Relaxed structures from a DFT study of the reaction O-H* + SiH2I2 → O-SiH2I* + HI (first ligand exchange) on hydroxylated α-Al2O3(0001), with 15.3 bridging OH per nm²

They can include metastable forms and reference structures, such as a clean host or a free molecule. Learned potentials proposed many of the starting structures, and made any amorphous part.

A slab (Al49H22IO84Si), relaxed in r2SCAN+rVV10 with the first 35 atoms held:
157
Lattice="12.5758 0 0 -6.2879 10.891 0 0 0 25" pbc="T T F"
Al 0.001 0 6
Al 8.085 1.556 6
Al 3.594 3.112 6
Al -0.897 4.668 6
Al 7.187 6.224 6
Al 2.696 7.78 6
Al -1.796 9.335 6
O 11.002 0.59 6.137
O 1.299 1.069 6.137
O 3.871 1.453 6.137
O 6.511 2.146 6.137
O 9.383 2.625 6.137
O -0.621 3.009 6.137
O 2.019 3.702 6.137
O 4.892 4.181 6.137
O 7.464 4.565 6.137
O -2.472 5.258 6.137
O 0.401 5.737 6.137
O 2.972 6.121 6.137
O 5.612 6.814 6.137
O -4.091 7.293 6.137
O -1.519 7.677 6.137
O 1.121 8.369 6.137
O 3.994 8.848 6.137
O 6.565 9.233 6.137
O -3.37 9.925 6.137
O -0.498 10.404 6.137
O 2.074 10.789 6.137
Al 5.391 1.038 7.002
Al 0.899 2.594 7.002
Al 8.984 4.149 7.002
Al 4.492 5.705 7.002
Al 0.001 7.261 7.002
Al -4.491 8.817 7.002
Al 3.594 10.373 7.002
Al 2.695 0.519 7.28
Al 10.78 2.075 7.28
Al 6.289 3.631 7.281
Al 1.798 5.187 7.281
Al -2.695 6.742 7.281
Al 5.391 8.299 7.281
Al 0.899 9.855 7.28
O 4.277 0.065 8.278
O 6.79 0.559 8.278
O 9.597 0.933 8.278
O -0.215 1.622 8.279
O 2.298 2.115 8.275
O 5.107 2.488 8.278
O 7.869 3.177 8.28
O 10.381 3.671 8.276
O 0.616 4.048 8.28
O 3.376 4.735 8.284
O 5.89 5.225 8.274
O 8.7 5.6 8.278
O -1.111 6.288 8.284
O 1.4 6.783 8.282
O 4.203 7.153 8.284
O 6.971 7.845 8.277
O -3.091 8.338 8.276
O -0.281 8.711 8.28
O 2.475 9.402 8.28
O 4.992 9.895 8.276
O -4.775 10.269 8.277
Al 3.596 3.109 9.149
Al 7.185 6.221 9.148
Al -1.794 9.334 9.147
Al 0.002 0 9.151
Al 8.087 1.556 9.152
Al -0.898 4.663 9.15
Al 2.694 7.783 9.153
Al 5.39 1.038 9.611
Al 0.896 2.593 9.61
Al 8.98 4.151 9.611
Al 4.487 5.705 9.616
Al 0.001 7.262 9.613
Al -4.494 8.819 9.608
Al 3.593 10.376 9.611
O 8.362 0.121 10.465
O 11.187 0.482 10.465
O 1.112 0.965 10.465
O 3.871 1.673 10.463
O 6.697 2.032 10.469
O 9.199 2.522 10.466
O -0.624 3.238 10.456
O 2.21 3.582 10.459
O 4.709 4.073 10.463
O 7.463 4.788 10.463
O -2.284 5.148 10.466
O 0.227 5.643 10.488
O 2.951 6.34 10.486
O 5.803 6.701 10.452
O 8.298 7.188 10.459
O -1.521 7.898 10.463
O 1.305 8.253 10.483
O 3.805 8.742 10.455
O 6.564 9.459 10.458
O -3.186 9.815 10.462
O -0.681 10.299 10.463
Al 2.693 0.517 11.387
Al 10.783 2.079 11.387
Al 6.293 3.629 11.391
Al 1.812 5.16 11.393
Al -2.707 6.741 11.38
Al 5.4 8.301 11.381
Al 0.904 9.855 11.387
Al 12.551 0.019 11.726
Al 8.066 1.577 11.725
Al 3.582 3.122 11.718
Al -0.916 4.698 11.722
Al 7.16 6.244 11.719
Al 2.697 7.801 11.724
Al -1.824 9.359 11.711
O 0.633 4.219 12.536
O 4.249 7.322 12.509
O 6.944 0.437 12.611
H 4.818 0.604 12.649
O 9.608 1.109 12.569
O -0.42 1.547 12.623
O 2.445 2.001 12.605
H 0.343 2.149 12.632
O 5.118 2.65 12.569
O 7.662 3.097 12.628
O -2.035 3.568 12.612
O 3.168 4.638 12.617
O 6.032 5.114 12.601
O 8.703 5.767 12.563
O -1.32 6.228 12.623
H -0.637 6.916 12.57
O 6.77 7.768 12.617
O -2.949 8.227 12.598
H 7.524 8.381 12.645
O -0.284 8.877 12.565
O 2.275 9.313 12.632
O 5.13 9.783 12.593
O -4.768 10.436 12.562
O -2.219 10.875 12.625
H 8.411 3.717 12.655
H 3.911 5.264 12.661
H 3.034 9.922 12.672
O 1.622 6.7 12.755
H 7.335 0.162 13.444
H 2.824 1.722 13.442
H -1.649 3.28 13.443
H 4.433 7.425 13.445
H -2.583 7.958 13.443
H 9.773 1.357 13.478
H 5.28 2.906 13.476
H 0.842 4.326 13.464
H 6.389 4.855 13.453
H 8.864 6.021 13.472
H -0.162 9.182 13.465
H 5.449 9.492 13.45
H -4.601 10.668 13.475
Si 1.412 6.713 14.348
H 0.544 7.807 14.827
H 0.874 5.43 14.856
I 3.433 6.995 15.787

A slab (Al49H22IO84Si), relaxed in r2SCAN+rVV10 with the first 35 atoms held:
157
Lattice="12.5758 0 0 -6.2879 10.891 0 0 0 25" pbc="T T F"
Al 0.001 0 6
Al 8.085 1.556 6
Al 3.594 3.112 6
Al -0.897 4.668 6
Al 7.187 6.224 6
Al 2.696 7.78 6
Al -1.796 9.335 6
O 11.002 0.59 6.137
O 1.299 1.069 6.137
O 3.871 1.453 6.137
O 6.511 2.146 6.137
O 9.383 2.625 6.137
O -0.621 3.009 6.137
O 2.019 3.702 6.137
O 4.892 4.181 6.137
O 7.464 4.565 6.137
O -2.472 5.258 6.137
O 0.401 5.737 6.137
O 2.972 6.121 6.137
O 5.612 6.814 6.137
O -4.091 7.293 6.137
O -1.519 7.677 6.137
O 1.121 8.369 6.137
O 3.994 8.848 6.137
O 6.565 9.233 6.137
O -3.37 9.925 6.137
O -0.498 10.404 6.137
O 2.074 10.788 6.137
Al 5.39 1.038 7.002
Al 0.899 2.594 7.002
Al 8.984 4.149 7.002
Al 4.492 5.705 7.002
Al 0.001 7.261 7.002
Al -4.49 8.817 7.002
Al 3.594 10.373 7.002
Al 2.695 0.52 7.283
Al 10.78 2.073 7.28
Al 6.288 3.63 7.281
Al 1.798 5.187 7.282
Al -2.696 6.742 7.278
Al 5.39 8.3 7.282
Al 0.9 9.855 7.28
O 4.28 0.065 8.284
O 6.788 0.557 8.279
O 9.598 0.933 8.277
O -0.213 1.624 8.281
O 2.297 2.121 8.284
O 5.108 2.489 8.282
O 7.867 3.175 8.28
O 10.379 3.669 8.273
O 0.617 4.049 8.284
O 3.375 4.729 8.285
O 5.887 5.223 8.277
O 8.695 5.599 8.274
O -1.115 6.289 8.278
O 1.4 6.782 8.282
O 4.203 7.151 8.281
O 6.971 7.848 8.274
O -3.088 8.339 8.276
O -0.281 8.71 8.283
O 2.476 9.4 8.278
O 4.995 9.898 8.275
O -4.77 10.272 8.277
Al -0.905 4.663 9.14
Al 7.183 6.224 9.145
Al -1.794 9.334 9.149
Al 0.006 0.003 9.157
Al 8.086 1.552 9.153
Al 3.599 3.108 9.157
Al 2.696 7.782 9.155
Al 5.391 1.034 9.619
Al 0.895 2.595 9.618
Al 8.967 4.144 9.609
Al 4.49 5.704 9.615
Al 0.001 7.265 9.604
Al -4.489 8.824 9.605
Al 3.6 10.375 9.61
O 8.303 7.186 10.443
O 3.816 8.739 10.443
O 8.367 0.118 10.459
O 11.191 0.483 10.465
O 1.118 0.972 10.473
O 3.865 1.675 10.463
O 6.694 2.031 10.468
O 9.192 2.518 10.463
O -0.632 3.239 10.455
O 2.2 3.6 10.498
O 4.689 4.08 10.484
O 7.453 4.787 10.463
O -2.3 5.148 10.453
O 0.199 5.645 10.47
O 2.966 6.316 10.482
O 5.805 6.705 10.451
O -1.515 7.893 10.472
O 1.313 8.235 10.483
O 6.576 9.47 10.452
O -3.175 9.814 10.462
O -0.665 10.285 10.477
Al 2.703 0.514 11.403
Al 10.774 2.071 11.388
Al 6.283 3.636 11.402
Al 1.758 5.186 11.376
Al -2.722 6.737 11.372
Al 5.422 8.321 11.384
Al 0.94 9.835 11.378
Al -0.017 0.029 11.739
Al 8.054 1.576 11.726
Al 3.578 3.126 11.735
Al -0.956 4.69 11.702
Al 7.17 6.253 11.712
Al 2.77 7.772 11.73
Al -1.802 9.347 11.712
O 5.124 2.657 12.545
O 6.949 0.407 12.612
O 9.596 1.104 12.566
O -0.43 1.555 12.626
O 2.459 1.991 12.617
O 7.647 3.101 12.624
O 10.508 3.562 12.599
O 0.569 4.243 12.561
O 6.009 5.156 12.597
O 8.694 5.759 12.552
O -1.374 6.202 12.631
H 4.616 6.47 12.637
H -0.769 6.954 12.639
O 4.309 7.386 12.561
O 6.812 7.789 12.587
O -2.952 8.23 12.58
H 7.57 8.394 12.609
O -0.259 8.808 12.611
O 2.295 9.289 12.607
O 5.128 9.792 12.576
O -4.76 10.443 12.568
O -2.195 10.856 12.628
H 4.831 0.597 12.658
H 0.321 2.171 12.659
H 8.403 3.711 12.66
O 3.139 4.627 12.713
O 1.703 6.625 12.702
H 3.053 9.896 12.667
H 0.922 7.133 12.949
H 7.358 0.156 13.444
H -1.685 3.287 13.435
H 5.376 9.421 13.427
H 9.774 1.338 13.477
H 2.81 1.751 13.48
H 5.279 2.808 13.482
H 0.639 4.551 13.469
H 6.3 4.899 13.476
H 8.868 5.983 13.465
H -2.672 7.987 13.463
H -0.16 9.215 13.475
H -4.6 10.668 13.484
Si 2.937 5.13 14.234
H 3.627 6.344 14.668
H 1.582 5.009 14.822
I 4.082 3.409 15.734

A slab (Al49H22IO84Si), relaxed in r2SCAN+rVV10 with the first 35 atoms held:
157
Lattice="12.5758 0 0 -6.2879 10.891 0 0 0 25" pbc="T T F"
Al 0.001 0 6
Al 8.085 1.556 6
Al 3.594 3.112 6
Al -0.897 4.668 6
Al 7.187 6.224 6
Al 2.696 7.78 6
Al -1.796 9.335 6
O 11.002 0.59 6.137
O 1.299 1.069 6.137
O 3.871 1.453 6.137
O 6.511 2.146 6.137
O 9.383 2.625 6.137
O -0.621 3.009 6.137
O 2.019 3.702 6.137
O 4.892 4.181 6.137
O 7.464 4.565 6.137
O -2.472 5.258 6.137
O 0.401 5.737 6.137
O 2.972 6.121 6.137
O 5.612 6.814 6.137
O -4.091 7.293 6.137
O -1.519 7.677 6.137
O 1.121 8.369 6.137
O 3.994 8.848 6.137
O 6.565 9.233 6.137
O -3.37 9.925 6.137
O -0.498 10.404 6.137
O 2.074 10.789 6.137
Al 5.391 1.038 7.002
Al 0.899 2.594 7.002
Al 8.984 4.149 7.002
Al 4.492 5.705 7.002
Al 0.001 7.261 7.002
Al -4.491 8.817 7.002
Al 3.594 10.373 7.002
Al 2.695 0.518 7.282
Al 10.78 2.074 7.281
Al 6.29 3.63 7.28
Al 1.798 5.187 7.281
Al -2.694 6.743 7.279
Al 5.39 8.3 7.282
Al 0.9 9.855 7.279
O 4.277 0.067 8.279
O 6.789 0.56 8.276
O 9.599 0.933 8.277
O -0.215 1.623 8.281
O 2.297 2.121 8.287
O 5.108 2.492 8.281
O 7.869 3.177 8.279
O 10.383 3.67 8.276
O 0.619 4.044 8.284
O 3.376 4.729 8.286
O 5.886 5.222 8.281
O 8.697 5.599 8.275
O -1.114 6.289 8.277
O 1.401 6.78 8.278
O 4.203 7.151 8.283
O 6.969 7.844 8.277
O -3.091 8.339 8.274
O -0.283 8.712 8.275
O 2.479 9.402 8.274
O 4.993 9.895 8.276
O -4.774 10.269 8.277
Al -0.898 4.666 9.144
Al 7.185 6.222 9.146
Al -1.794 9.334 9.147
Al 0.002 0 9.157
Al 8.088 1.553 9.151
Al 3.6 3.109 9.151
Al 2.692 7.784 9.152
Al 5.393 1.037 9.612
Al 0.897 2.593 9.619
Al 8.977 4.147 9.608
Al 4.485 5.705 9.617
Al 0.002 7.264 9.607
Al -4.494 8.82 9.608
Al 3.594 10.373 9.612
O 8.362 0.121 10.461
O 11.187 0.478 10.467
O 1.112 0.964 10.466
O 3.864 1.675 10.454
O 6.699 2.037 10.463
O 9.198 2.52 10.464
O -0.623 3.233 10.467
O 2.204 3.603 10.509
O 4.691 4.078 10.491
O 7.462 4.79 10.46
O -2.294 5.146 10.461
O 0.202 5.628 10.457
O 2.962 6.312 10.486
O 5.798 6.701 10.465
O 8.307 7.186 10.451
O -1.514 7.899 10.46
O 1.314 8.255 10.453
O 3.808 8.737 10.452
O 6.566 9.46 10.458
O -3.182 9.81 10.46
O -0.676 10.297 10.464
Al 2.694 0.506 11.387
Al 10.779 2.067 11.389
Al 6.295 3.64 11.391
Al 1.758 5.187 11.388
Al -2.693 6.745 11.379
Al 5.398 8.309 11.4
Al 0.916 9.841 11.384
Al 12.552 0.014 11.738
Al 8.062 1.578 11.721
Al 3.585 3.103 11.723
Al -0.945 4.684 11.71
Al 7.188 6.259 11.709
Al 2.718 7.787 11.723
Al -1.809 9.353 11.714
O 5.136 2.656 12.54
O 6.945 0.437 12.615
H 4.826 0.589 12.64
O 9.601 1.103 12.566
O -0.426 1.542 12.63
O 2.442 1.98 12.585
O 7.657 3.104 12.625
O 10.518 3.555 12.606
O 0.59 4.235 12.592
O 6.035 5.147 12.594
O 8.715 5.766 12.561
O -1.321 6.214 12.618
H 4.555 6.457 12.618
O 1.549 6.669 12.552
H -0.588 6.852 12.603
O 4.248 7.374 12.597
O 6.793 7.777 12.601
O -2.939 8.224 12.597
H 7.537 8.401 12.63
O -0.272 8.874 12.575
O 2.282 9.304 12.615
O 5.119 9.781 12.584
O -4.765 10.427 12.563
O -2.215 10.868 12.62
H 0.332 2.149 12.659
H 8.415 3.713 12.659
H 3.044 9.906 12.657
O 3.178 4.579 12.769
H 7.357 0.156 13.436
H -1.671 3.268 13.437
H 6.383 4.88 13.448
H -2.565 7.95 13.437
H 5.365 9.42 13.439
H 9.776 1.337 13.477
H 2.763 1.719 13.453
H 5.369 2.659 13.468
H 0.646 4.563 13.491
H 8.869 6.033 13.467
H 1.561 6.632 13.508
H -0.139 9.199 13.466
H -4.592 10.643 13.479
Si 3.332 4.877 14.336
H 4.48 5.707 14.728
H 2.082 5.456 14.904
I 3.633 2.849 15.77
